Relaxed surfaces of Ca4Ir6O19 (I23)

Miller indices refer to the conventional cell with roughly a = 9.2 Å. A slab's termination, or an adsorbate's site, needn't be the most stable one. Unless it was free, the lattice is the bulk crystal's, which may come from another functional.

A (100) slab (8 Ca, 12 Ir and 38 O atoms), relaxed in RPBE:
58
Lattice="9.2383 0 0 0 9.2383 0 0 0 24.9751" pbc="T T F"
O 0.111 3.051 7.484
O 9.127 6.187 7.484
Ir 0 4.619 8.386
O 7.346 4.584 8.587
O 1.892 4.654 8.587
O 4.619 4.619 8.809
Ca 1.216 1.617 9.179
Ca 8.022 7.621 9.179
O 3.093 2.665 10.019
Ir 6.124 4.583 10.035
Ir 3.115 4.655 10.035
O 6.145 6.573 10.019
O 3.282 0.019 10.107
O 9.22 3.336 10.079
O 0.018 5.902 10.079
O 5.956 9.219 10.107
O 0 0 10.247
O 6.201 2.626 10.172
O 3.037 6.613 10.172
Ir 4.634 1.497 10.316
Ir 4.605 7.741 10.316
O 4.619 4.619 11.358
Ca 7.781 1.225 11.542
Ca 1.457 8.013 11.542
Ir 0 4.619 11.574
O 1.961 4.553 11.631
O 7.278 4.685 11.631
O 4.544 1.568 12.208
O 4.694 7.67 12.208
O 9.163 3.051 12.767
O 0.075 6.187 12.767
O 6.58 0.066 13.344
O 2.659 9.172 13.344
Ir 4.619 0 13.401
Ca 3.162 3.394 13.433
Ca 6.077 5.844 13.433
O 0 0 13.618
Ir 0.014 3.122 14.659
O 4.619 4.619 14.728
Ir 9.224 6.116 14.659
O 1.582 1.993 14.803
O 7.656 7.245 14.803
Ir 1.504 0.036 14.94
O 4.601 1.283 14.896
O 1.337 4.638 14.868
O 7.902 4.6 14.868
O 4.637 7.955 14.896
Ir 7.734 9.203 14.94
O 7.712 1.954 14.956
O 1.526 7.284 14.956
Ca 5.835 3.002 15.796
Ca 3.403 6.236 15.796
O 0 0 16.166
O 2.727 0.035 16.389
O 6.512 9.203 16.389
Ir 4.619 0 16.589
O 4.73 1.568 17.491
O 4.508 7.671 17.491

A (100) slab with H added as an adsorbate (8 Ca, 1 H, 12 Ir and 38 O atoms), relaxed in RPBE with the first 37 atoms held:
59
Lattice="9.2383 0 0 0 9.2383 0 0 0 24.9751" pbc="T T F"
O 0.111 3.051 6.234
O 9.127 6.187 6.234
Ir 0 4.619 7.136
O 7.346 4.584 7.337
O 1.892 4.654 7.337
O 4.619 4.619 7.559
Ca 1.216 1.617 7.929
Ca 8.022 7.621 7.929
O 3.093 2.665 8.769
O 9.22 3.336 8.829
Ir 6.124 4.583 8.785
Ir 3.115 4.655 8.785
O 0.018 5.902 8.829
O 6.145 6.573 8.769
O 3.282 0.019 8.857
O 6.201 2.626 8.922
O 3.037 6.613 8.922
O 5.956 9.219 8.857
O 0 0 8.997
Ir 4.634 1.497 9.066
Ir 4.605 7.741 9.066
O 4.619 4.619 10.108
Ca 7.781 1.225 10.292
Ir 0 4.619 10.324
Ca 1.457 8.013 10.292
O 1.961 4.553 10.381
O 7.278 4.685 10.381
O 4.544 1.568 10.958
O 4.694 7.67 10.958
O 9.163 3.051 11.517
O 0.075 6.187 11.517
O 6.58 0.066 12.094
O 2.659 9.172 12.094
Ir 4.619 0 12.151
Ca 3.162 3.394 12.183
Ca 6.077 5.844 12.183
O 0 0 12.368
Ir 0.009 3.066 13.423
Ir 9.227 6.05 13.402
O 4.611 4.655 13.486
O 7.68 7.212 13.526
O 4.587 1.358 13.623
O 1.561 1.925 13.603
O 1.336 4.58 13.593
O 7.883 4.552 13.628
O 1.528 7.235 13.647
O 4.671 7.946 13.66
Ir 1.499 9.214 13.691
Ir 7.742 9.151 13.692
O 7.731 1.893 13.769
Ca 5.85 3.055 14.532
Ca 3.431 6.313 14.576
O 0.007 9.102 14.931
O 2.754 9.092 15.146
O 6.518 9.098 15.157
Ir 4.629 0.131 15.258
O 4.762 1.664 16.247
O 4.535 7.722 16.466
H 5.459 7.55 16.726

A (100) slab with H added as an adsorbate (8 Ca, 1 H, 12 Ir and 38 O atoms), relaxed in RPBE with the first 37 atoms held:
59
Lattice="9.2383 0 0 0 9.2383 0 0 0 24.9751" pbc="T T F"
O 0.111 3.051 6.234
O 9.127 6.187 6.234
Ir 0 4.619 7.136
O 7.346 4.584 7.337
O 1.892 4.654 7.337
O 4.619 4.619 7.559
Ca 1.216 1.617 7.929
Ca 8.022 7.621 7.929
O 3.093 2.665 8.769
O 9.22 3.336 8.829
Ir 6.124 4.583 8.785
Ir 3.115 4.655 8.785
O 0.018 5.902 8.829
O 6.145 6.573 8.769
O 3.282 0.019 8.857
O 6.201 2.626 8.922
O 3.037 6.613 8.922
O 5.956 9.219 8.857
O 0 0 8.997
Ir 4.634 1.497 9.066
Ir 4.605 7.741 9.066
O 4.619 4.619 10.108
Ca 7.781 1.225 10.292
Ir 0 4.619 10.324
Ca 1.457 8.013 10.292
O 1.961 4.553 10.381
O 7.278 4.685 10.381
O 4.544 1.568 10.958
O 4.694 7.67 10.958
O 9.163 3.051 11.517
O 0.075 6.187 11.517
O 6.58 0.066 12.094
O 2.659 9.172 12.094
Ir 4.619 0 12.151
Ca 3.162 3.394 12.183
Ca 6.077 5.844 12.183
O 0 0 12.368
Ir 0.005 3.099 13.413
Ir 9.236 6.09 13.406
O 4.616 4.639 13.489
O 7.678 7.235 13.546
O 4.584 1.376 13.632
O 1.56 1.965 13.574
O 1.333 4.607 13.603
O 7.905 4.591 13.625
O 4.649 7.906 13.649
Ir 1.485 0.009 13.685
O 7.719 1.934 13.749
O 1.534 7.262 13.704
Ir 7.752 9.181 13.685
Ca 5.818 3.031 14.603
Ca 3.455 6.272 14.584
O 0.003 9.175 14.948
O 2.786 0.017 15.073
O 6.468 9.186 15.071
Ir 4.624 0.118 15.235
O 4.811 1.632 16.324
O 4.482 7.71 16.477
H 4.086 7.972 17.326

A (100) slab with OH added as an adsorbate (8 Ca, 1 H, 12 Ir and 39 O atoms), relaxed in RPBE with the first 37 atoms held:
60
Lattice="9.2383 0 0 0 9.2383 0 0 0 24.9751" pbc="T T F"
O 0.111 3.051 6.234
O 9.127 6.187 6.234
Ir 0 4.619 7.136
O 7.346 4.584 7.337
O 1.892 4.654 7.337
O 4.619 4.619 7.559
Ca 1.216 1.617 7.929
Ca 8.022 7.621 7.929
O 3.093 2.665 8.769
O 9.22 3.336 8.829
Ir 6.124 4.583 8.785
Ir 3.115 4.655 8.785
O 0.018 5.902 8.829
O 6.145 6.573 8.769
O 3.282 0.019 8.857
O 6.201 2.626 8.922
O 3.037 6.613 8.922
O 5.956 9.219 8.857
O 0 0 8.997
Ir 4.634 1.497 9.066
Ir 4.605 7.741 9.066
O 4.619 4.619 10.108
Ca 7.781 1.225 10.292
Ir 0 4.619 10.324
Ca 1.457 8.013 10.292
O 1.961 4.553 10.381
O 7.278 4.685 10.381
O 4.544 1.568 10.958
O 4.694 7.67 10.958
O 9.163 3.051 11.517
O 0.075 6.187 11.517
O 6.58 0.066 12.094
O 2.659 9.172 12.094
Ir 4.619 0 12.151
Ca 3.162 3.394 12.183
Ca 6.077 5.844 12.183
O 0 0 12.368
Ir 0.018 3.126 13.402
O 1.41 4.587 13.456
O 4.614 4.61 13.488
Ir 0.028 6.076 13.479
O 7.704 7.235 13.517
O 1.575 7.286 13.486
O 4.607 1.275 13.649
O 1.534 1.954 13.595
O 7.896 4.577 13.556
O 4.628 7.949 13.64
Ir 1.512 0.005 13.674
Ir 7.739 9.177 13.68
O 7.751 1.926 13.753
Ca 3.259 6.165 14.549
Ca 5.854 3.017 14.553
O 0.013 9.112 14.905
O 2.722 9.235 15.126
O 6.52 9.172 15.129
Ir 4.622 9.196 15.33
O 0.252 5.965 15.465
H 0.076 6.849 15.837
O 4.732 1.518 16.234
O 4.504 7.639 16.23

A (100) slab with C added as an adsorbate (1 C, 8 Ca, 12 Ir and 38 O atoms), relaxed in RPBE with the first 37 atoms held:
59
Lattice="9.2383 0 0 0 9.2383 0 0 0 24.9751" pbc="T T F"
O 0.111 3.051 6.234
O 9.127 6.187 6.234
Ir 0 4.619 7.136
O 7.346 4.584 7.337
O 1.892 4.654 7.337
O 4.619 4.619 7.559
Ca 1.216 1.617 7.929
Ca 8.022 7.621 7.929
O 3.093 2.665 8.769
O 9.22 3.336 8.829
Ir 6.124 4.583 8.785
Ir 3.115 4.655 8.785
O 0.018 5.902 8.829
O 6.145 6.573 8.769
O 3.282 0.019 8.857
O 6.201 2.626 8.922
O 3.037 6.613 8.922
O 5.956 9.219 8.857
O 0 0 8.997
Ir 4.634 1.497 9.066
Ir 4.605 7.741 9.066
O 4.619 4.619 10.108
Ca 7.781 1.225 10.292
Ir 0 4.619 10.324
Ca 1.457 8.013 10.292
O 1.961 4.553 10.381
O 7.278 4.685 10.381
O 4.544 1.568 10.958
O 4.694 7.67 10.958
O 9.163 3.051 11.517
O 0.075 6.187 11.517
O 6.58 0.066 12.094
O 2.659 9.172 12.094
Ir 4.619 0 12.151
Ca 3.162 3.394 12.183
Ca 6.077 5.844 12.183
O 0 0 12.368
Ir 0.047 3.188 13.384
O 4.653 4.649 13.492
O 7.899 4.624 13.506
Ir 0.144 6.078 13.515
O 4.551 1.323 13.616
O 1.557 2.002 13.599
O 7.708 2.091 13.618
O 1.479 4.662 13.572
Ir 1.507 0.045 13.681
Ir 7.696 0.194 13.692
O 1.69 7.297 13.66
O 4.706 8.006 13.681
O 7.537 7.327 14.008
Ca 5.803 2.99 14.6
Ca 3.491 6.281 14.581
O 9.218 0.042 14.905
C 8.366 6.87 14.876
O 2.689 0.068 15.164
O 6.506 0.396 15.189
Ir 4.594 0.097 15.344
O 4.561 1.689 16.223
O 4.623 7.79 16.259

A (100) slab with C added as an adsorbate (1 C, 8 Ca, 12 Ir and 38 O atoms), relaxed in RPBE with the first 37 atoms held:
59
Lattice="9.2383 0 0 0 9.2383 0 0 0 24.9751" pbc="T T F"
O 0.111 3.051 6.234
O 9.127 6.187 6.234
Ir 0 4.619 7.136
O 7.346 4.584 7.337
O 1.892 4.654 7.337
O 4.619 4.619 7.559
Ca 1.216 1.617 7.929
Ca 8.022 7.621 7.929
O 3.093 2.665 8.769
O 9.22 3.336 8.829
Ir 6.124 4.583 8.785
Ir 3.115 4.655 8.785
O 0.018 5.902 8.829
O 6.145 6.573 8.769
O 3.282 0.019 8.857
O 6.201 2.626 8.922
O 3.037 6.613 8.922
O 5.956 9.219 8.857
O 0 0 8.997
Ir 4.634 1.497 9.066
Ir 4.605 7.741 9.066
O 4.619 4.619 10.108
Ca 7.781 1.225 10.292
Ir 0 4.619 10.324
Ca 1.457 8.013 10.292
O 1.961 4.553 10.381
O 7.278 4.685 10.381
O 4.544 1.568 10.958
O 4.694 7.67 10.958
O 9.163 3.051 11.517
O 0.075 6.187 11.517
O 6.58 0.066 12.094
O 2.659 9.172 12.094
Ir 4.619 0 12.151
Ca 3.162 3.394 12.183
Ca 6.077 5.844 12.183
O 0 0 12.368
Ir 0.001 3.122 13.417
O 7.629 7.23 13.382
O 7.764 4.502 13.514
O 1.414 4.558 13.531
O 4.607 4.6 13.475
O 4.619 1.267 13.649
Ir 9.195 6.034 13.618
O 1.526 7.284 13.648
O 4.635 7.957 13.634
O 1.483 1.936 13.68
Ir 7.779 9.12 13.697
Ir 1.472 9.237 13.699
O 7.868 1.866 13.923
Ca 5.887 3.019 14.512
Ca 3.361 6.21 14.503
O 2.663 0.002 15.183
O 6.611 9.101 15.177
Ir 4.631 9.202 15.318
C 9.06 6.019 15.466
O 4.781 1.524 16.208
O 4.509 7.621 16.19
O 8.97 5.969 16.625

A (100) slab with C added as an adsorbate (1 C, 8 Ca, 12 Ir and 38 O atoms), relaxed in RPBE with the first 37 atoms held:
59
Lattice="9.2383 0 0 0 9.2383 0 0 0 24.9751" pbc="T T F"
O 0.111 3.051 6.234
O 9.127 6.187 6.234
Ir 0 4.619 7.136
O 7.346 4.584 7.337
O 1.892 4.654 7.337
O 4.619 4.619 7.559
Ca 1.216 1.617 7.929
Ca 8.022 7.621 7.929
O 3.093 2.665 8.769
O 9.22 3.336 8.829
Ir 6.124 4.583 8.785
Ir 3.115 4.655 8.785
O 0.018 5.902 8.829
O 6.145 6.573 8.769
O 3.282 0.019 8.857
O 6.201 2.626 8.922
O 3.037 6.613 8.922
O 5.956 9.219 8.857
O 0 0 8.997
Ir 4.634 1.497 9.066
Ir 4.605 7.741 9.066
O 4.619 4.619 10.108
Ca 7.781 1.225 10.292
Ir 0 4.619 10.324
Ca 1.457 8.013 10.292
O 1.961 4.553 10.381
O 7.278 4.685 10.381
O 4.544 1.568 10.958
O 4.694 7.67 10.958
O 9.163 3.051 11.517
O 0.075 6.187 11.517
O 6.58 0.066 12.094
O 2.659 9.172 12.094
Ir 4.619 0 12.151
Ca 3.162 3.394 12.183
Ca 6.077 5.844 12.183
O 0 0 12.368
Ir 0.02 3.142 13.488
O 4.619 4.619 13.47
O 7.695 4.583 13.49
O 1.544 4.655 13.49
Ir 9.218 6.096 13.488
O 4.604 1.283 13.643
O 1.565 1.991 13.631
O 7.674 7.248 13.631
O 4.634 7.956 13.643
Ir 1.503 0.03 13.683
O 7.725 1.947 13.734
O 1.513 7.291 13.734
Ir 7.735 9.208 13.683
Ca 5.861 3.042 14.534
Ca 3.378 6.196 14.534
C 0 4.619 14.747
O 0 0 14.913
O 2.73 0.029 15.13
O 6.509 9.21 15.13
Ir 4.619 0 15.336
O 4.72 1.56 16.237
O 4.518 7.678 16.237

A (100) slab with C added as an adsorbate (1 C, 8 Ca, 12 Ir and 38 O atoms), relaxed in RPBE with the first 37 atoms held:
59
Lattice="9.2383 0 0 0 9.2383 0 0 0 24.9751" pbc="T T F"
O 0.111 3.051 6.234
O 9.127 6.187 6.234
Ir 0 4.619 7.136
O 7.346 4.584 7.337
O 1.892 4.654 7.337
O 4.619 4.619 7.559
Ca 1.216 1.617 7.929
Ca 8.022 7.621 7.929
O 3.093 2.665 8.769
O 9.22 3.336 8.829
Ir 6.124 4.583 8.785
Ir 3.115 4.655 8.785
O 0.018 5.902 8.829
O 6.145 6.573 8.769
O 3.282 0.019 8.857
O 6.201 2.626 8.922
O 3.037 6.613 8.922
O 5.956 9.219 8.857
O 0 0 8.997
Ir 4.634 1.497 9.066
Ir 4.605 7.741 9.066
O 4.619 4.619 10.108
Ca 7.781 1.225 10.292
Ir 0 4.619 10.324
Ca 1.457 8.013 10.292
O 1.961 4.553 10.381
O 7.278 4.685 10.381
O 4.544 1.568 10.958
O 4.694 7.67 10.958
O 9.163 3.051 11.517
O 0.075 6.187 11.517
O 6.58 0.066 12.094
O 2.659 9.172 12.094
Ir 4.619 0 12.151
Ca 3.162 3.394 12.183
Ca 6.077 5.844 12.183
O 0 0 12.368
Ir 9.237 3.163 13.405
O 1.558 1.997 13.509
O 4.605 4.625 13.468
O 7.645 7.256 13.494
O 4.611 1.295 13.63
O 1.541 7.299 13.632
Ir 1.504 0.048 13.67
O 7.726 1.95 13.657
O 4.63 7.972 13.651
Ir 7.736 9.208 13.67
O 1.339 4.595 13.784
O 7.841 4.551 13.798
Ir 9.193 6.104 14.006
Ca 3.338 6.227 14.535
Ca 5.868 3.053 14.555
O 0.004 0.008 14.894
O 6.521 0 15.117
O 2.72 0.083 15.114
Ir 4.618 0.022 15.326
C 9.165 6.283 15.701
O 4.736 1.59 16.221
O 4.5 7.711 16.24

A (100) slab with C added as an adsorbate (1 C, 8 Ca, 12 Ir and 38 O atoms), relaxed in RPBE with the first 37 atoms held:
59
Lattice="9.2383 0 0 0 9.2383 0 0 0 24.9751" pbc="T T F"
O 0.111 3.051 6.234
O 9.127 6.187 6.234
Ir 0 4.619 7.136
O 7.346 4.584 7.337
O 1.892 4.654 7.337
O 4.619 4.619 7.559
Ca 1.216 1.617 7.929
Ca 8.022 7.621 7.929
O 3.093 2.665 8.769
O 9.22 3.336 8.829
Ir 6.124 4.583 8.785
Ir 3.115 4.655 8.785
O 0.018 5.902 8.829
O 6.145 6.573 8.769
O 3.282 0.019 8.857
O 6.201 2.626 8.922
O 3.037 6.613 8.922
O 5.956 9.219 8.857
O 0 0 8.997
Ir 4.634 1.497 9.066
Ir 4.605 7.741 9.066
O 4.619 4.619 10.108
Ca 7.781 1.225 10.292
Ir 0 4.619 10.324
Ca 1.457 8.013 10.292
O 1.961 4.553 10.381
O 7.278 4.685 10.381
O 4.544 1.568 10.958
O 4.694 7.67 10.958
O 9.163 3.051 11.517
O 0.075 6.187 11.517
O 6.58 0.066 12.094
O 2.659 9.172 12.094
Ir 4.619 0 12.151
Ca 3.162 3.394 12.183
Ca 6.077 5.844 12.183
O 0 0 12.368
Ir 0.013 3.148 13.418
O 4.594 4.672 13.402
Ir 9.202 6.115 13.413
O 4.576 1.387 13.579
O 1.548 1.983 13.577
O 7.858 4.606 13.597
O 1.366 4.66 13.587
O 1.481 7.321 13.637
O 7.672 7.277 13.55
Ir 1.504 0.052 13.689
O 7.747 1.946 13.7
O 4.637 7.948 13.712
Ir 7.731 9.222 13.686
Ca 3.314 6.233 14.335
Ca 5.851 3.095 14.49
O 0.003 9.198 14.918
O 2.711 9.199 15.188
O 6.542 9.213 15.171
Ir 4.621 0.267 15.317
O 4.766 1.952 16.159
C 4.639 8.495 16.886
O 4.629 7.828 17.837

A (100) slab (8 Ca, 12 Ir and 38 O atoms), relaxed in RPBE with the first 37 atoms held:
58
Lattice="9.2383 0 0 0 9.2383 0 0 0 24.9751" pbc="T T F"
O 0.111 3.051 6.234
O 9.127 6.187 6.234
Ir 0 4.619 7.136
O 7.346 4.584 7.337
O 1.892 4.654 7.337
O 4.619 4.619 7.559
Ca 1.216 1.617 7.929
Ca 8.022 7.621 7.929
O 3.093 2.665 8.769
O 9.22 3.336 8.829
Ir 6.124 4.583 8.785
Ir 3.115 4.655 8.785
O 0.018 5.902 8.829
O 6.145 6.573 8.769
O 3.282 0.019 8.857
O 6.201 2.626 8.922
O 3.037 6.613 8.922
O 5.956 9.219 8.857
O 0 0 8.997
Ir 4.634 1.497 9.066
Ir 4.605 7.741 9.066
O 4.619 4.619 10.108
Ca 7.781 1.225 10.292
Ir 0 4.619 10.324
Ca 1.457 8.013 10.292
O 1.961 4.553 10.381
O 7.278 4.685 10.381
O 4.544 1.568 10.958
O 4.694 7.67 10.958
O 9.163 3.051 11.517
O 0.075 6.187 11.517
O 6.58 0.066 12.094
O 2.659 9.172 12.094
Ir 4.619 0 12.151
Ca 3.162 3.394 12.183
Ca 6.077 5.844 12.183
O 0 0 12.368
Ir 0.014 3.123 13.408
Ir 9.224 6.115 13.409
O 4.619 4.619 13.477
O 4.601 1.283 13.646
O 1.581 1.993 13.556
O 1.34 4.638 13.614
O 7.899 4.599 13.612
O 7.656 7.244 13.554
O 4.637 7.956 13.647
Ir 1.507 0.036 13.689
O 7.713 1.953 13.708
O 1.526 7.284 13.71
Ir 7.732 9.202 13.689
Ca 5.837 3.003 14.544
Ca 3.403 6.235 14.545
O 0 -0.001 14.91
O 2.724 0.036 15.142
O 6.515 9.203 15.143
Ir 4.62 0 15.339
O 4.73 1.569 16.238
O 4.509 7.67 16.24

A (100) slab with O added as an adsorbate (8 Ca, 12 Ir and 39 O atoms), relaxed in RPBE with the first 37 atoms held:
59
Lattice="9.2383 0 0 0 9.2383 0 0 0 24.9751" pbc="T T F"
O 0.111 3.051 6.234
O 9.127 6.187 6.234
Ir 0 4.619 7.136
O 7.346 4.584 7.337
O 1.892 4.654 7.337
O 4.619 4.619 7.559
Ca 1.216 1.617 7.929
Ca 8.022 7.621 7.929
O 3.093 2.665 8.769
O 9.22 3.336 8.829
Ir 6.124 4.583 8.785
Ir 3.115 4.655 8.785
O 0.018 5.902 8.829
O 6.145 6.573 8.769
O 3.282 0.019 8.857
O 6.201 2.626 8.922
O 3.037 6.613 8.922
O 5.956 9.219 8.857
O 0 0 8.997
Ir 4.634 1.497 9.066
Ir 4.605 7.741 9.066
O 4.619 4.619 10.108
Ca 7.781 1.225 10.292
Ir 0 4.619 10.324
Ca 1.457 8.013 10.292
O 1.961 4.553 10.381
O 7.278 4.685 10.381
O 4.544 1.568 10.958
O 4.694 7.67 10.958
O 9.163 3.051 11.517
O 0.075 6.187 11.517
O 6.58 0.066 12.094
O 2.659 9.172 12.094
Ir 4.619 0 12.151
Ca 3.162 3.394 12.183
Ca 6.077 5.844 12.183
O 0 0 12.368
O 1.384 4.586 13.331
Ir 0.006 3.11 13.393
O 7.875 4.586 13.425
O 4.609 4.612 13.501
Ir 0.001 6.064 13.549
O 7.685 7.226 13.481
O 1.567 7.275 13.523
O 4.608 1.275 13.65
O 1.542 1.964 13.619
O 4.632 7.948 13.637
Ir 1.508 0.007 13.672
Ir 7.738 9.181 13.676
O 7.739 1.933 13.807
Ca 3.313 6.202 14.535
Ca 5.833 3.015 14.567
O 0.01 9.131 14.886
O 2.727 0 15.124
O 6.515 9.161 15.124
O 0.132 5.843 15.313
Ir 4.622 9.204 15.33
O 4.731 1.524 16.237
O 4.508 7.642 16.223

A (100) slab with O added as an adsorbate (8 Ca, 12 Ir and 39 O atoms), relaxed in RPBE with the first 37 atoms held:
59
Lattice="9.2383 0 0 0 9.2383 0 0 0 24.9751" pbc="T T F"
O 0.111 3.051 6.234
O 9.127 6.187 6.234
Ir 0 4.619 7.136
O 7.346 4.584 7.337
O 1.892 4.654 7.337
O 4.619 4.619 7.559
Ca 1.216 1.617 7.929
Ca 8.022 7.621 7.929
O 3.093 2.665 8.769
O 9.22 3.336 8.829
Ir 6.124 4.583 8.785
Ir 3.115 4.655 8.785
O 0.018 5.902 8.829
O 6.145 6.573 8.769
O 3.282 0.019 8.857
O 6.201 2.626 8.922
O 3.037 6.613 8.922
O 5.956 9.219 8.857
O 0 0 8.997
Ir 4.634 1.497 9.066
Ir 4.605 7.741 9.066
O 4.619 4.619 10.108
Ca 7.781 1.225 10.292
Ir 0 4.619 10.324
Ca 1.457 8.013 10.292
O 1.961 4.553 10.381
O 7.278 4.685 10.381
O 4.544 1.568 10.958
O 4.694 7.67 10.958
O 9.163 3.051 11.517
O 0.075 6.187 11.517
O 6.58 0.066 12.094
O 2.659 9.172 12.094
Ir 4.619 0 12.151
Ca 3.162 3.394 12.183
Ca 6.077 5.844 12.183
O 0 0 12.368
O 7.742 4.584 13.167
O 1.496 4.655 13.167
Ir 0.03 3.285 13.488
O 4.619 4.619 13.498
Ir 9.208 5.953 13.488
O 4.61 1.284 13.641
O 1.495 2.017 13.621
O 7.743 7.221 13.621
O 4.628 7.954 13.641
Ir 1.486 0.029 13.69
Ir 7.752 9.21 13.69
O 7.778 1.979 13.763
O 1.46 7.26 13.763
Ca 5.901 3.046 14.524
Ca 3.337 6.193 14.524
O 0 0 14.928
O 0 4.619 15.025
O 2.73 0.036 15.125
O 6.508 9.202 15.125
Ir 4.619 0 15.329
O 4.723 1.558 16.228
O 4.516 7.681 16.228

A (100) slab with Cl added as an adsorbate (8 Ca, 1 Cl, 12 Ir and 38 O atoms), relaxed in RPBE with the first 37 atoms held:
59
Lattice="9.2383 0 0 0 9.2383 0 0 0 24.9751" pbc="T T F"
O 0.111 3.051 6.234
O 9.127 6.187 6.234
Ir 0 4.619 7.136
O 7.346 4.584 7.337
O 1.892 4.654 7.337
O 4.619 4.619 7.559
Ca 1.216 1.617 7.929
Ca 8.022 7.621 7.929
O 3.093 2.665 8.769
O 9.22 3.336 8.829
Ir 6.124 4.583 8.785
Ir 3.115 4.655 8.785
O 0.018 5.902 8.829
O 6.145 6.573 8.769
O 3.282 0.019 8.857
O 6.201 2.626 8.922
O 3.037 6.613 8.922
O 5.956 9.219 8.857
O 0 0 8.997
Ir 4.634 1.497 9.066
Ir 4.605 7.741 9.066
O 4.619 4.619 10.108
Ca 7.781 1.225 10.292
Ir 0 4.619 10.324
Ca 1.457 8.013 10.292
O 1.961 4.553 10.381
O 7.278 4.685 10.381
O 4.544 1.568 10.958
O 4.694 7.67 10.958
O 9.163 3.051 11.517
O 0.075 6.187 11.517
O 6.58 0.066 12.094
O 2.659 9.172 12.094
Ir 4.619 0 12.151
Ca 3.162 3.394 12.183
Ca 6.077 5.844 12.183
O 0 0 12.368
Ir 0.013 3.133 13.403
O 1.418 4.584 13.38
O 4.612 4.618 13.494
O 7.863 4.568 13.517
Ir 0.026 6.051 13.478
O 7.728 7.24 13.548
O 1.557 7.286 13.546
O 4.61 1.281 13.641
O 1.527 1.954 13.586
O 4.628 7.952 13.644
Ir 1.51 0.005 13.677
O 7.747 1.928 13.743
Ir 7.741 9.177 13.683
Ca 5.864 3.035 14.553
Ca 3.263 6.165 14.592
O 0.012 9.173 14.895
O 2.728 0.015 15.123
O 6.519 9.187 15.127
Ir 4.624 9.211 15.329
Cl 0.293 5.793 15.857
O 4.73 1.537 16.223
O 4.516 7.662 16.236
